Relaxed surfaces of CsRbTc3WMo2Sb3Se3 (P21/m)

Miller indices refer to the conventional cell with roughly a = 9.7 Å, b = 4.5 Å, c = 16.9 Å, beta = 89.6°. A slab's termination, or an adsorbate's site, needn't be the most stable one. Unless it was free, the lattice is the bulk crystal's, which may come from another functional.

A (11-1) slab (6 Cs, 12 Mo, 6 Rb, 18 Sb, 18 Se, 18 Tc and 6 W atoms), relaxed in r2SCAN+rVV10:
84
Lattice="10.7608 0 0 -1.9706 17.1135 0 0 0 28.591" pbc="T T F"
Sb 5.388 3.458 8.167
Se -0.91 11.663 8.255
Mo 0.856 13.457 8.793
Tc 7.296 5.178 8.854
Sb 2.827 15.349 9.04
Se 9.11 6.898 9.229
Cs 2.545 1.238 9.557
Tc 7.584 2.819 9.563
W 1.209 11.137 9.575
Rb 7.348 9.884 9.861
Mo 9.356 4.47 9.99
Sb 5.258 6.776 9.953
Tc 2.929 12.829 9.957
Se -0.936 15.032 10.01
Cs 6.339 15.685 10.473
Se 9.738 2.03 10.633
Rb 1.612 7.184 10.557
Tc 5.771 4.219 10.747
Sb 3.589 10.305 10.655
Mo -0.628 12.558 10.749
W 7.67 6.056 11.246
Tc 1.25 14.418 11.181
Sb 5.965 1.652 11.552
Se -0.209 10.13 11.64
Mo 8.039 3.51 12.031
Tc 1.654 11.883 12.023
Sb 3.406 4.211 12.142
Se 7.842 12.65 12.19
Se 9.877 5.361 12.495
Sb 3.537 13.777 12.521
Mo -1.066 14.523 12.63
Tc 5.311 6.14 12.669
Se 7.133 7.929 13.078
Sb 0.941 16.482 13.066
Tc 5.717 3.641 13.496
W -0.654 12.061 13.452
Sb 3.258 7.65 13.8
Cs 0.607 2.275 13.865
Mo 7.556 5.464 13.912
Rb 5.353 10.84 13.943
Tc 1.178 13.9 13.9
Se 7.91 16.042 13.916
Rb -0.305 8.196 14.648
Se 7.9 2.993 14.675
Tc 3.87 5.135 14.691
Mo 8.254 13.571 14.679
Cs 4.441 16.76 14.726
Sb 1.791 11.385 14.791
W 5.703 6.975 15.139
Tc -0.668 15.394 15.095
Sb 4.108 2.554 15.525
Se 8.676 11.106 15.513
Tc -0.262 12.895 15.922
Mo 6.114 4.513 15.961
Sb 1.512 5.258 16.07
Se 5.932 13.674 16.096
Se 7.967 6.386 16.401
Sb 1.642 14.824 16.449
Tc 3.394 7.152 16.568
Mo 7.771 15.525 16.56
Sb 1.054 0.27 17.039
Se 5.257 8.905 16.951
W 8.139 12.979 17.345
Tc 3.799 4.617 17.41
Mo 5.676 6.477 17.842
Tc -0.723 14.816 17.844
Sb 1.46 8.73 17.936
Rb 3.436 11.851 18.034
Se 6.072 17.005 17.958
Cs 9.47 3.35 18.118
Se 5.984 4.004 18.581
Tc 2.12 6.207 18.635
Sb -0.209 12.259 18.638
Mo 6.453 14.566 18.601
Rb 8.461 9.151 18.73
Cs 4.474 0.684 19.034
W 3.84 7.898 19.016
Tc 8.225 16.216 19.028
Se 6.699 12.138 19.362
Sb 2.221 3.686 19.551
Tc 8.513 13.858 19.737
Mo 4.192 5.578 19.798
Se 5.959 7.372 20.336
Sb -0.34 15.577 20.424

A (111) slab (6 Cs, 12 Mo, 6 Rb, 18 Sb, 18 Se, 18 Tc and 6 W atoms), relaxed in r2SCAN+rVV10:
84
Lattice="10.7608 0 0 1.7711 17.1353 0 0 0 28.6567" pbc="T T F"
Sb 9.59 3.109 8.106
Se 5.398 11.432 8.365
Mo 5.059 13.889 8.85
Tc 9.581 5.668 8.883
Sb 9.245 8.315 9.135
Se 4.718 16.389 9.157
Mo 0.841 4.434 9.526
Tc 7.129 12.794 9.594
Rb 5.495 8.325 9.725
Cs 11.94 16.749 9.718
Sb 7.129 5.067 10.047
W 11.364 6.849 10.046
Tc 6.782 15.214 9.992
Se 2.722 13.334 10.073
Cs 4.459 2.339 10.333
Se 2.84 5.735 10.621
Sb 9.149 14.175 10.673
Tc 9.472 3.813 10.799
Rb 11.03 10.996 10.776
W 4.966 12.168 10.822
Tc 9.121 6.46 11.285
Mo 4.57 14.814 11.252
Se 0.86 2.636 11.511
Sb 7.333 10.97 11.754
Sb 7.934 1.851 12.067
Mo 0.616 5.182 12.054
Tc 6.854 13.636 12.059
Se 3.57 10.379 12.267
Se 10.959 7.722 12.563
Sb 6.524 16.246 12.646
Tc 7.626 4.491 12.668
Mo 3.107 12.946 12.712
Sb 7.032 7.153 12.979
Se 2.766 15.492 13.127
Mo 9.886 3.353 13.462
Tc 5.355 11.781 13.534
Sb 5.253 3.849 13.874
W 9.476 5.908 13.9
Rb 3.449 7.219 13.852
Se 11.558 12.335 13.954
Tc 4.921 14.362 13.965
Cs 10.062 15.743 14.043
Cs 2.469 1.393 14.614
Tc 7.611 2.773 14.692
Se 0.973 4.8 14.703
Rb 9.083 9.916 14.805
W 3.056 11.227 14.757
Sb 7.279 13.287 14.783
Tc 7.177 5.354 15.123
Mo 2.646 13.783 15.195
Se 9.766 1.643 15.53
Sb 5.5 9.983 15.678
Mo 9.425 4.189 15.944
Sb 6.008 0.89 16.011
Tc 4.906 12.644 15.989
Se 1.573 9.413 16.094
Se 8.962 6.756 16.39
Tc 5.678 3.499 16.598
Mo 11.916 11.953 16.603
Sb 4.597 15.285 16.59
Sb 5.199 6.166 16.902
Se 11.672 14.499 17.145
Mo 7.962 2.321 17.405
Tc 3.411 10.675 17.372
W 7.566 4.968 17.834
Rb 1.502 6.139 17.881
Tc 3.06 13.322 17.858
Sb 3.383 2.96 17.984
Se 9.692 11.4 18.035
Cs 8.073 14.796 18.324
Se 9.809 3.801 18.584
W 1.168 10.286 18.611
Sb 5.402 12.068 18.61
Tc 5.75 1.922 18.665
Cs 0.592 0.386 18.938
Rb 7.037 8.811 18.932
Tc 5.403 4.341 19.062
Mo 11.691 12.701 19.13
Se 7.813 0.747 19.5
Sb 3.287 8.82 19.522
Mo 7.473 3.247 19.807
Tc 2.951 11.467 19.774
Se 7.134 5.703 20.291
Sb 2.942 14.026 20.551

A (102) slab (4 Cs, 8 Mo, 4 Rb, 12 Sb, 12 Se, 12 Tc and 4 W atoms), relaxed in r2SCAN+rVV10:
56
Lattice="4.4868 0 0 0 25.7598 0 0 0 31.7433" pbc="T T F"
Se 3.365 23.87 8.271
Se 1.122 20.924 8.751
W 1.122 23.393 9.643
Mo 3.365 21.874 9.903
Cs 1.122 17.489 10.115
Sb 1.122 0.302 10.589
Tc 3.365 24.366 10.776
Sb 3.365 14.537 11.163
Mo 1.122 21.387 11.351
Se 3.365 19.906 11.64
Sb 1.122 11.606 11.945
Tc 1.122 23.874 12.227
Rb 3.365 2.512 12.51
Tc 3.365 22.334 12.483
Tc 1.122 14.183 12.839
Tc 3.365 12.664 13.116
Rb 1.122 8.101 13.398
Sb 3.365 24.856 13.475
Se 1.122 16.632 13.632
Mo 3.365 15.17 13.923
Sb 1.122 21.959 14.137
Se 3.365 5.532 14.568
Tc 1.122 12.203 14.608
Sb 3.365 10.51 14.781
Se 1.122 2.595 15.188
Cs 3.365 19.088 15.182
Mo 1.122 14.716 15.395
W 3.365 13.201 15.678
W 1.122 5.09 16.065
Mo 3.365 3.575 16.348
Se 3.365 15.696 16.556
Cs 1.122 24.962 16.561
Sb 1.122 7.78 16.962
Tc 3.365 6.088 17.135
Se 1.122 12.759 17.175
Sb 3.365 22.092 17.606
Mo 1.122 3.121 17.821
Se 3.365 1.659 18.111
Rb 3.365 10.19 18.345
Sb 1.122 19.194 18.269
Tc 1.122 5.627 18.627
Tc 3.365 4.108 18.904
Rb 1.122 15.779 19.234
Tc 1.122 21.717 19.261
Tc 3.365 20.176 19.516
Sb 3.365 6.685 19.798
Se 1.122 24.145 20.103
Mo 3.365 22.664 20.393
Sb 1.122 3.754 20.58
Tc 1.122 19.684 20.967
Sb 3.365 17.989 21.154
Cs 3.365 0.802 21.628
Mo 1.122 22.177 21.84
W 3.365 20.658 22.101
Se 3.365 23.127 22.993
Se 1.122 20.18 23.472

A (013) slab (6 Cs, 12 Mo, 6 Rb, 18 Sb, 18 Se, 18 Tc and 6 W atoms), relaxed in r2SCAN+rVV10:
84
Lattice="9.7807 0 0 -0.1097 21.3961 0 0 0 30.017" pbc="T T F"
Sb 4.433 18.431 8.223
W 1.888 19.031 8.998
Se 9.233 19.782 9.339
Rb 7.414 16.945 9.687
Se 1.335 16.552 9.779
Tc 3.725 20.309 9.996
Se 9.04 6.539 10.093
Mo 1.428 20.976 10.472
Tc 6.753 7.233 10.831
Tc 3.314 17.85 10.767
Cs 7.467 1.12 11.165
Cs 2.2 4.822 11.22
Sb 4.252 8.037 11.274
Mo 0.794 18.588 11.343
Sb 3.547 1.137 11.489
Sb 5.983 4.59 11.543
Sb 4.487 15.487 11.71
Mo 8.688 8.408 11.76
Sb 5.4 19.227 11.977
Tc 6.421 9.125 12.397
W 1.794 16.264 12.39
Tc 2.828 19.94 12.422
Mo 8.234 5.948 12.506
Se 9.09 16.975 12.946
Se 0.415 20.585 12.96
Tc 5.726 6.735 13.169
Se 1.265 13.784 13.197
Rb 2.2 10.373 13.266
Se 8.405 10.403 13.35
Rb 7.494 13.778 13.302
Tc 3.862 17.542 13.431
Se 9.115 3.608 13.497
Se 0.518 7.22 13.591
Mo 1.375 18.282 14.012
Tc 6.755 4.315 14.193
W 7.85 7.992 14.224
Tc 3.296 15.04 14.164
Sb 4.175 5.112 14.775
Mo 0.843 15.801 14.826
Sb 6.067 1.714 14.901
Cs 2.18 1.811 14.896
Sb 5.211 8.742 14.921
Sb 4.46 12.654 15.096
Cs 7.491 19.585 15.121
Sb 3.604 19.682 15.116
Mo 8.828 5.595 15.191
Sb 5.496 16.284 15.242
W 1.821 13.404 15.793
Tc 2.916 17.081 15.824
Tc 6.375 6.356 15.853
Mo 8.296 3.114 16.005
Se 9.153 14.176 16.426
Se 0.556 17.788 16.52
Tc 5.808 3.855 16.586
Rb 2.177 7.618 16.715
Se 1.266 10.993 16.667
Se 8.406 7.612 16.82
Rb 7.471 11.023 16.751
Tc 3.945 14.661 16.848
Se 9.256 0.811 17.057
Se 0.581 4.421 17.071
Mo 1.437 15.448 17.511
Tc 6.843 1.456 17.595
W 7.877 5.133 17.627
Tc 3.25 12.272 17.62
Sb 4.271 2.17 18.04
Sb 5.184 5.909 18.307
Mo 0.983 12.988 18.257
Sb 3.688 16.806 18.474
Sb 6.124 20.259 18.528
Mo 8.877 2.808 18.674
Sb 5.418 13.359 18.743
Cs 7.471 16.574 18.797
Cs 2.204 20.276 18.852
Tc 6.357 3.546 19.25
Tc 2.918 14.163 19.186
Mo 8.243 0.42 19.545
Se 0.631 14.857 19.924
Tc 5.946 1.087 20.021
Se 8.336 4.844 20.238
Rb 2.257 4.451 20.33
Se 0.438 1.614 20.678
W 7.783 2.365 21.019
Sb 5.238 2.965 21.794

A (013) slab (6 Cs, 12 Mo, 6 Rb, 18 Sb, 18 Se, 18 Tc and 6 W atoms), relaxed in r2SCAN+rVV10:
84
Lattice="9.7807 0 0 -0.1097 21.3961 0 0 0 30.017" pbc="T T F"
Sb 4.348 18.409 8.182
W 1.845 19.058 9.018
Se 9.211 19.836 9.398
Rb 7.387 16.992 9.643
Se 1.285 16.573 9.801
Tc 3.722 20.294 9.99
Se 9.077 6.57 10.086
Mo 1.44 20.996 10.519
Tc 6.783 7.251 10.815
Tc 3.298 17.849 10.761
Cs 7.491 1.113 11.204
Cs 2.231 4.818 11.203
Sb 4.275 8.052 11.259
Mo 0.784 18.605 11.37
Sb 3.612 1.121 11.501
Sb 6.033 4.608 11.496
Sb 4.499 15.51 11.727
Mo 8.711 8.429 11.761
Sb 5.404 19.18 11.921
Tc 6.439 9.135 12.388
W 1.808 16.274 12.393
Tc 2.844 19.93 12.436
Mo 8.267 5.966 12.499
Se 9.095 16.969 12.956
Se 0.443 20.602 13
Tc 5.753 6.734 13.144
Se 1.285 13.784 13.195
Rb 2.21 10.391 13.256
Rb 7.482 13.813 13.304
Se 8.41 10.417 13.358
Se 9.162 3.632 13.496
Tc 3.865 17.549 13.452
Se 0.533 7.24 13.596
Mo 1.379 18.282 14.03
Tc 6.782 4.324 14.157
W 7.861 7.998 14.22
Tc 3.306 15.043 14.192
Sb 4.198 5.084 14.704
Mo 0.842 15.786 14.837
Sb 6.082 1.722 14.87
Cs 2.21 1.808 14.925
Sb 5.21 8.74 14.892
Sb 4.461 12.657 15.125
Cs 7.461 19.588 15.092
Sb 3.589 19.674 15.147
Mo 8.829 5.61 15.18
Sb 5.473 16.313 15.313
Tc 6.365 6.353 15.825
W 1.81 13.398 15.797
Tc 2.889 17.072 15.86
Mo 8.292 3.114 15.987
Se 9.138 14.156 16.421
Se 0.509 17.764 16.521
Tc 5.806 3.847 16.565
Rb 2.189 7.583 16.713
Se 1.261 10.979 16.659
Se 8.386 7.612 16.822
Rb 7.461 11.005 16.761
Tc 3.918 14.663 16.873
Se 9.228 0.795 17.017
Se 0.576 4.427 17.061
Mo 1.404 15.43 17.518
Tc 6.827 1.466 17.581
W 7.863 5.122 17.624
Tc 3.232 12.261 17.628
Sb 4.267 2.217 18.096
Sb 5.172 5.886 18.29
Mo 0.96 12.967 18.256
Sb 3.638 16.788 18.521
Sb 6.059 20.275 18.516
Mo 8.886 2.791 18.647
Sb 5.396 13.344 18.758
Cs 7.44 16.579 18.814
Cs 2.18 20.283 18.813
Tc 2.888 14.145 19.202
Tc 6.373 3.547 19.256
Mo 8.231 0.4 19.498
Se 0.594 14.826 19.931
Tc 5.949 1.102 20.027
Se 8.386 4.823 20.216
Rb 2.284 4.404 20.374
Se 0.46 1.56 20.619
W 7.826 2.338 20.999
Sb 5.323 2.988 21.835

A (012) slab (6 Cs, 12 Mo, 6 Rb, 18 Sb, 18 Se, 18 Tc and 6 W atoms), relaxed in r2SCAN+rVV10:
84
Lattice="9.7807 0 0 -0.1097 18.8981 0 0 0 28.6474" pbc="T T F"
Sb 4.32 14.668 8.168
Se 9.088 5.593 8.274
Tc 6.793 6.389 8.871
W 1.825 15.501 8.866
Se 9.19 16.322 9.118
Sb 4.284 7.258 9.172
Mo 8.724 7.72 9.593
Tc 3.712 16.873 9.587
Cs 2.242 4.045 9.669
Rb 7.409 13.401 9.857
Sb 6.054 3.909 10.003
Mo 1.432 17.675 9.993
Tc 6.451 8.526 10.082
Se 1.253 13.197 10.1
Cs 7.492 0.391 10.384
Sb 3.626 0.439 10.667
Rb 2.265 9.942 10.677
Mo 8.287 5.43 10.76
Se 8.418 9.967 10.799
Tc 3.288 14.62 10.798
Tc 5.769 6.291 11.251
Mo 0.773 15.483 11.265
Se 0.543 6.89 11.609
Sb 5.403 16.11 11.674
W 7.868 7.738 12.085
Tc 2.842 16.974 12.065
Se 9.203 3.319 12.163
Sb 4.536 12.537 12.211
Se 0.444 17.747 12.502
Sb 5.217 8.568 12.634
Tc 6.814 4.092 12.672
W 1.815 13.388 12.705
Sb 4.223 4.895 13.038
Se 9.096 14.171 13.125
Mo 8.839 5.562 13.459
Tc 3.857 14.843 13.519
Sb 6.11 1.662 13.856
Cs 2.228 1.757 13.921
Tc 6.363 6.384 13.943
Se 1.309 11.067 13.929
Mo 1.365 15.654 13.947
Rb 7.492 11.208 13.999
Rb 2.179 7.69 14.649
Mo 8.306 3.244 14.701
Se 8.362 7.831 14.718
Tc 3.307 12.514 14.704
Cs 7.443 17.141 14.726
Sb 3.561 17.236 14.791
Tc 5.814 4.055 15.128
Mo 0.832 13.336 15.189
Se 0.575 4.727 15.522
Sb 5.448 14.003 15.609
W 7.856 5.51 15.943
Sb 4.454 10.33 16.013
Tc 2.857 14.807 15.976
Se 9.226 1.151 16.146
Sb 5.135 6.361 16.436
Se 0.468 15.579 16.485
Tc 6.829 1.924 16.582
W 1.803 11.16 16.562
Sb 4.268 2.788 16.974
Se 9.128 12.008 17.038
Mo 8.898 3.415 17.383
Tc 3.902 12.607 17.397
Tc 6.382 4.278 17.849
Se 1.253 8.931 17.848
Mo 1.384 13.468 17.887
Rb 7.406 8.956 17.971
Sb 6.045 18.459 17.98
Cs 2.179 18.507 18.263
Se 8.418 5.701 18.548
Tc 3.22 10.372 18.565
Sb 3.617 14.989 18.644
Mo 8.239 1.223 18.654
Rb 2.262 5.498 18.791
Cs 7.429 14.854 18.978
Tc 5.959 2.025 19.06
Mo 0.947 11.178 19.054
Se 0.48 2.576 19.53
Sb 5.387 11.64 19.475
W 7.846 3.398 19.782
Tc 2.878 12.509 19.776
Se 0.583 13.305 20.374
Sb 5.351 4.23 20.479
